Relaxed structures from a DFT study of SiMe3(NMe2) adsorbed on Si(100)-(2×1), with one NH2 and one H on each dimer, and every NH2 on the same side of the row

They can include metastable forms and reference structures, such as a clean host or a free molecule. Learned potentials proposed many of the starting structures, and made any amorphous part.

A slab (C5H43N5Si57), relaxed in r2SCAN+rVV10 with the first 32 atoms held:
110
Lattice="10.8715 0 0 0 10.8715 0 0 0 32" pbc="T T F"
H 0.806 0.806 5.006
H 6.239 0.804 5
H 1.912 1.912 5.006
H 7.35 1.914 5
H 3.524 3.524 5.006
H 8.957 3.522 5
H 4.63 4.63 5.006
H 10.068 4.632 5
H 0.804 6.239 5
H 6.242 6.242 5.006
H 7.348 7.348 5.006
H 1.914 7.35 5
H 3.522 8.957 5
H 8.959 8.959 5.006
H 4.632 10.068 5
H 10.066 10.066 5.006
Si 0 0 5.928
Si 5.436 0 5.928
Si 2.718 2.718 5.928
Si 8.154 2.718 5.928
Si 0 5.436 5.928
Si 5.436 5.436 5.928
Si 2.718 8.154 5.928
Si 8.154 8.154 5.928
Si 4.077 1.359 7.287
Si 9.513 1.359 7.287
Si 1.359 4.077 7.287
Si 6.795 4.077 7.287
Si 4.077 6.795 7.287
Si 9.513 6.795 7.287
Si 1.359 9.513 7.287
Si 6.795 9.513 7.287
Si 8.132 0.023 8.645
Si 5.46 2.697 8.644
Si 10.848 2.742 8.644
Si 8.175 5.412 8.642
Si 2.695 5.461 8.645
Si 0.024 8.133 8.645
Si 5.412 8.177 8.643
Si 2.738 10.848 8.643
Si 1.356 1.358 9.918
Si 4.079 4.08 9.919
Si 6.792 6.791 9.917
Si 9.516 9.516 9.923
Si 6.796 1.361 10.082
Si 9.511 4.078 10.082
Si 1.36 6.798 10.085
Si 4.072 9.511 10.081
Si 0.002 0.005 11.247
Si 2.724 2.712 11.228
Si 5.435 5.437 11.243
Si 8.161 8.142 11.228
Si 8.161 2.714 11.485
Si 0.004 5.432 11.479
Si 2.723 8.15 11.49
Si 5.439 10.864 11.473
Si 9.603 1.301 12.746
Si 4.01 1.428 12.718
Si 1.452 4.01 12.712
Si 6.725 4.147 12.725
Si 4.167 6.732 12.744
Si 9.447 6.867 12.728
Si 6.885 9.44 12.704
Si 1.286 9.586 12.732
Si 2.214 0.514 13.94
Si 4.927 3.222 13.934
Si 7.649 5.941 13.939
Si 10.356 8.669 13.943
Si 0.531 2.248 13.979
Si 3.232 4.944 13.966
Si 5.967 7.677 13.972
Si 8.648 10.391 13.96
H 2.608 0.15 15.338
H 5.305 2.84 15.333
H 8.024 5.555 15.339
H 10.76 8.295 15.335
N 8.23 0.006 15.581
N 0.264 2.776 15.622
N 2.875 5.395 15.61
N 5.679 8.196 15.616
H 7.844 0.936 15.681
H 10.564 3.605 15.735
H 2.435 6.298 15.738
H 5.066 8.998 15.713
H 2.357 4.701 16.138
H 7.655 10.219 16.095
H 5.345 7.475 16.247
H 10.835 2.071 16.285
H 2.359 8.576 16.251
H 10.642 6.063 16.565
H 8.78 7.794 16.671
H 10.809 10.651 16.729
C 2.501 8.553 17.335
C 10.856 6.378 17.601
H 2.926 7.585 17.611
H 3.245 9.315 17.586
C 9.162 8.081 17.663
H 1.147 0.474 17.829
H 1.034 6.16 17.81
N 10.57 7.78 17.788
H 8.983 9.148 17.787
C 0.313 10.642 17.755
Si 0.902 8.934 18.238
H 10.25 5.746 18.267
H 10.383 0.137 18.401
H 8.561 7.54 18.409
C 1.268 8.905 20.076
H 2.036 9.635 20.347
H 1.624 7.92 20.392
H 0.372 9.133 20.658

A slab (C5H43N5Si57), relaxed in r2SCAN+rVV10 with the first 32 atoms held:
110
Lattice="10.8715 0 0 0 10.8715 0 0 0 32" pbc="T T F"
H 0.806 0.806 5.006
H 6.239 0.804 5
H 1.912 1.912 5.006
H 7.35 1.914 5
H 3.524 3.524 5.006
H 8.957 3.522 5
H 4.63 4.63 5.006
H 10.068 4.632 5
H 0.804 6.239 5
H 6.242 6.242 5.006
H 7.348 7.348 5.006
H 1.914 7.35 5
H 3.522 8.957 5
H 8.959 8.959 5.006
H 4.632 10.068 5
H 10.066 10.066 5.006
Si 0 0 5.928
Si 5.436 0 5.928
Si 2.718 2.718 5.928
Si 8.154 2.718 5.928
Si 0 5.436 5.928
Si 5.436 5.436 5.928
Si 2.718 8.154 5.928
Si 8.154 8.154 5.928
Si 4.077 1.359 7.287
Si 9.513 1.359 7.287
Si 1.359 4.077 7.287
Si 6.795 4.077 7.287
Si 4.077 6.795 7.287
Si 9.513 6.795 7.287
Si 1.359 9.513 7.287
Si 6.795 9.513 7.287
Si 8.13 0.023 8.644
Si 5.456 2.695 8.643
Si 10.849 2.742 8.644
Si 8.18 5.413 8.642
Si 2.695 5.458 8.645
Si 0.022 8.128 8.643
Si 5.413 8.178 8.643
Si 2.741 10.852 8.644
Si 1.362 1.363 9.921
Si 4.074 4.075 9.922
Si 6.8 6.797 9.915
Si 9.512 9.51 9.917
Si 6.792 1.359 10.081
Si 9.517 4.08 10.084
Si 1.357 6.792 10.084
Si 4.076 9.515 10.081
Si 2.714 2.723 11.249
Si 5.446 5.432 11.226
Si 8.155 8.153 11.24
Si 0.009 10.862 11.229
Si 8.159 2.713 11.474
Si 0.01 5.428 11.492
Si 2.725 8.146 11.475
Si 5.44 10.867 11.484
Si 9.605 1.289 12.707
Si 4.003 1.429 12.726
Si 6.73 4.149 12.719
Si 4.171 6.722 12.708
Si 9.441 6.865 12.726
Si 6.882 9.446 12.736
Si 1.293 9.579 12.722
Si 1.451 4.015 12.76
Si 2.205 0.505 13.939
Si 4.935 3.225 13.932
Si 7.643 5.945 13.94
Si 10.364 8.663 13.937
Si 0.502 2.226 13.971
Si 3.253 4.967 13.992
Si 5.942 7.667 13.969
Si 8.678 10.394 13.962
H 2.586 0.114 15.335
H 5.351 2.815 15.309
H 8.034 5.562 15.334
H 10.742 8.288 15.339
N 8.381 0.044 15.606
N 0.11 2.672 15.61
N 2.996 5.524 15.611
N 5.588 8.152 15.609
H 7.811 0.877 15.698
H 10.614 3.605 15.746
H 2.321 6.267 15.737
H 5.143 9.057 15.709
H 10.408 2.007 16.116
H 5.063 7.473 16.148
H 8.019 10.206 16.232
H 2.951 4.862 16.393
H 5.612 5.037 16.694
H 2.652 2.15 17.032
H 4.379 2.358 17.349
H 6.358 3.728 17.613
C 5.907 4.72 17.697
C 3.384 2.464 17.783
H 1.064 3.626 18.003
H 6.685 5.403 18.047
N 3.138 3.849 18.164
H 3.436 6.915 18.152
H 3.305 1.772 18.637
C 1.801 4.003 18.719
Si 4.452 4.765 18.865
H 1.583 5.055 18.911
C 3.873 6.53 19.077
H 4.723 7.168 19.333
H 1.664 3.446 19.66
H 3.134 6.64 19.873
H 5.295 3.031 20.438
C 4.966 4.069 20.528
H 5.793 4.638 20.96
H 4.141 4.094 21.244

A slab (C5H43N5Si57), relaxed in r2SCAN+rVV10 with the first 32 atoms held:
110
Lattice="10.8715 0 0 0 10.8715 0 0 0 32" pbc="T T F"
H 0.806 0.806 5.006
H 6.239 0.804 5
H 1.912 1.912 5.006
H 7.35 1.914 5
H 3.524 3.524 5.006
H 8.957 3.522 5
H 4.63 4.63 5.006
H 10.068 4.632 5
H 0.804 6.239 5
H 6.242 6.242 5.006
H 7.348 7.348 5.006
H 1.914 7.35 5
H 3.522 8.957 5
H 8.959 8.959 5.006
H 4.632 10.068 5
H 10.066 10.066 5.006
Si 0 0 5.928
Si 5.436 0 5.928
Si 2.718 2.718 5.928
Si 8.154 2.718 5.928
Si 0 5.436 5.928
Si 5.436 5.436 5.928
Si 2.718 8.154 5.928
Si 8.154 8.154 5.928
Si 4.077 1.359 7.287
Si 9.513 1.359 7.287
Si 1.359 4.077 7.287
Si 6.795 4.077 7.287
Si 4.077 6.795 7.287
Si 9.513 6.795 7.287
Si 1.359 9.513 7.287
Si 6.795 9.513 7.287
Si 8.131 0.025 8.645
Si 5.46 2.697 8.644
Si 10.848 2.741 8.644
Si 8.175 5.412 8.642
Si 2.696 5.459 8.645
Si 0.024 8.133 8.644
Si 5.412 8.178 8.643
Si 2.739 10.848 8.642
Si 1.357 1.356 9.917
Si 4.081 4.08 9.923
Si 6.793 6.794 9.917
Si 9.515 9.516 9.919
Si 6.795 1.362 10.084
Si 9.509 4.075 10.081
Si 1.361 6.797 10.082
Si 4.075 9.514 10.082
Si 0 0.001 11.243
Si 2.726 2.706 11.229
Si 5.439 5.44 11.246
Si 8.16 8.147 11.228
Si 8.159 2.714 11.489
Si 0.004 5.428 11.473
Si 2.726 8.149 11.485
Si 5.44 10.868 11.479
Si 9.603 1.296 12.744
Si 4.012 1.431 12.729
Si 1.45 4.004 12.705
Si 6.723 4.15 12.73
Si 4.168 6.736 12.745
Si 9.446 6.863 12.718
Si 6.888 9.445 12.712
Si 1.289 9.583 12.725
Si 2.213 0.505 13.94
Si 4.923 3.233 13.942
Si 7.651 5.948 13.939
Si 10.363 8.657 13.934
Si 0.532 2.241 13.972
Si 3.215 4.955 13.961
Si 5.968 7.682 13.978
Si 8.668 10.379 13.965
H 2.587 0.118 15.34
H 5.328 2.857 15.333
H 8.044 5.583 15.338
H 10.74 8.276 15.333
N 0.244 2.76 15.617
N 2.801 5.445 15.582
N 5.702 8.208 15.622
N 8.313 10.83 15.611
H 7.864 0.857 15.735
H 10.508 3.566 15.712
H 2.416 6.375 15.681
H 5.129 9.034 15.738
H 2.227 4.787 16.098
H 7.799 10.133 16.138
H 10.776 2.042 16.246
H 7.807 3.14 16.263
H 5.405 7.501 16.285
H 5.191 0.617 16.575
H 3.35 2.367 16.662
H 5.391 5.215 16.741
C 7.944 3.112 17.348
C 5.418 0.94 17.605
H 8.367 2.141 17.62
H 8.69 3.871 17.605
C 3.731 2.65 17.656
H 6.469 0.721 17.801
N 5.137 2.344 17.784
H 3.555 3.718 17.783
C 5.761 5.203 17.769
H 6.596 5.905 17.849
Si 6.343 3.492 18.247
H 4.818 0.315 18.283
H 3.126 2.109 18.399
H 4.957 5.57 18.413
C 6.699 3.446 20.086
H 7.047 2.456 20.395
H 7.468 4.169 20.369
H 5.8 3.671 20.665

A slab (C5H43N5Si57), relaxed in r2SCAN+rVV10 with the first 32 atoms held:
110
Lattice="10.8715 0 0 0 10.8715 0 0 0 32" pbc="T T F"
H 0.806 0.806 5.006
H 6.239 0.804 5
H 1.912 1.912 5.006
H 7.35 1.914 5
H 3.524 3.524 5.006
H 8.957 3.522 5
H 4.63 4.63 5.006
H 10.068 4.632 5
H 0.804 6.239 5
H 6.242 6.242 5.006
H 7.348 7.348 5.006
H 1.914 7.35 5
H 3.522 8.957 5
H 8.959 8.959 5.006
H 4.632 10.068 5
H 10.066 10.066 5.006
Si 0 0 5.928
Si 5.436 0 5.928
Si 2.718 2.718 5.928
Si 8.154 2.718 5.928
Si 0 5.436 5.928
Si 5.436 5.436 5.928
Si 2.718 8.154 5.928
Si 8.154 8.154 5.928
Si 4.077 1.359 7.287
Si 9.513 1.359 7.287
Si 1.359 4.077 7.287
Si 6.795 4.077 7.287
Si 4.077 6.795 7.287
Si 9.513 6.795 7.287
Si 1.359 9.513 7.287
Si 6.795 9.513 7.287
Si 8.13 0.024 8.645
Si 5.458 2.698 8.644
Si 10.848 2.741 8.644
Si 8.175 5.414 8.643
Si 2.695 5.459 8.645
Si 0.025 8.13 8.643
Si 5.413 8.178 8.643
Si 2.74 10.848 8.643
Si 1.359 1.358 9.918
Si 4.078 4.078 9.923
Si 6.792 6.795 9.92
Si 9.514 9.512 9.917
Si 6.794 1.362 10.083
Si 9.512 4.078 10.081
Si 1.36 6.795 10.083
Si 4.075 9.511 10.082
Si 2.721 2.712 11.236
Si 5.433 5.441 11.243
Si 8.164 8.145 11.233
Si 0.005 10.866 11.236
Si 5.436 -0.001 11.479
Si 8.157 2.718 11.483
Si 0.008 5.426 11.479
Si 2.73 8.144 11.484
Si 9.588 1.28 12.724
Si 4.004 1.428 12.73
Si 1.436 3.992 12.723
Si 6.721 4.152 12.726
Si 4.153 6.716 12.747
Si 9.45 6.862 12.724
Si 6.879 9.441 12.711
Si 1.291 9.577 12.719
Si 2.206 0.502 13.939
Si 4.93 3.226 13.94
Si 7.647 5.947 13.938
Si 10.36 8.668 13.928
Si 0.488 2.209 13.971
Si 3.205 4.921 13.985
Si 5.954 7.673 13.959
Si 8.638 10.385 13.963
H 2.585 0.099 15.331
H 5.336 2.839 15.326
H 8.024 5.571 15.341
H 10.741 8.288 15.328
N 8.102 0.027 15.532
N 10.832 2.537 15.607
N 2.689 5.225 15.613
N 5.671 8.217 15.602
H 9.953 3.036 15.675
H 5.074 9.032 15.685
H 2.029 5.977 15.761
H 8.784 0.503 16.109
H 7.591 10.212 16.074
H 0.641 3.014 16.188
H 5.334 7.511 16.245
H 3.332 5.149 16.403
H 3.05 2.525 16.573
H 6.055 5.293 17.278
H 4.27 1.682 17.523
H 5.744 3.577 17.529
C 3.292 2.164 17.576
H 2.562 1.393 17.835
C 5.642 4.562 17.986
H 1.18 4.718 18.012
H 4.53 6.941 18.237
N 4.244 4.858 18.264
Si 3.217 3.551 18.819
C 1.47 4.204 18.933
H 6.268 4.593 18.891
C 4.096 6.166 18.88
H 3.042 6.408 19.022
H 0.778 3.37 19.078
H 1.326 4.893 19.768
H 4.602 6.24 19.855
H 4.78 2.528 20.463
C 3.761 2.921 20.498
H 3.111 2.114 20.846
H 3.735 3.712 21.251
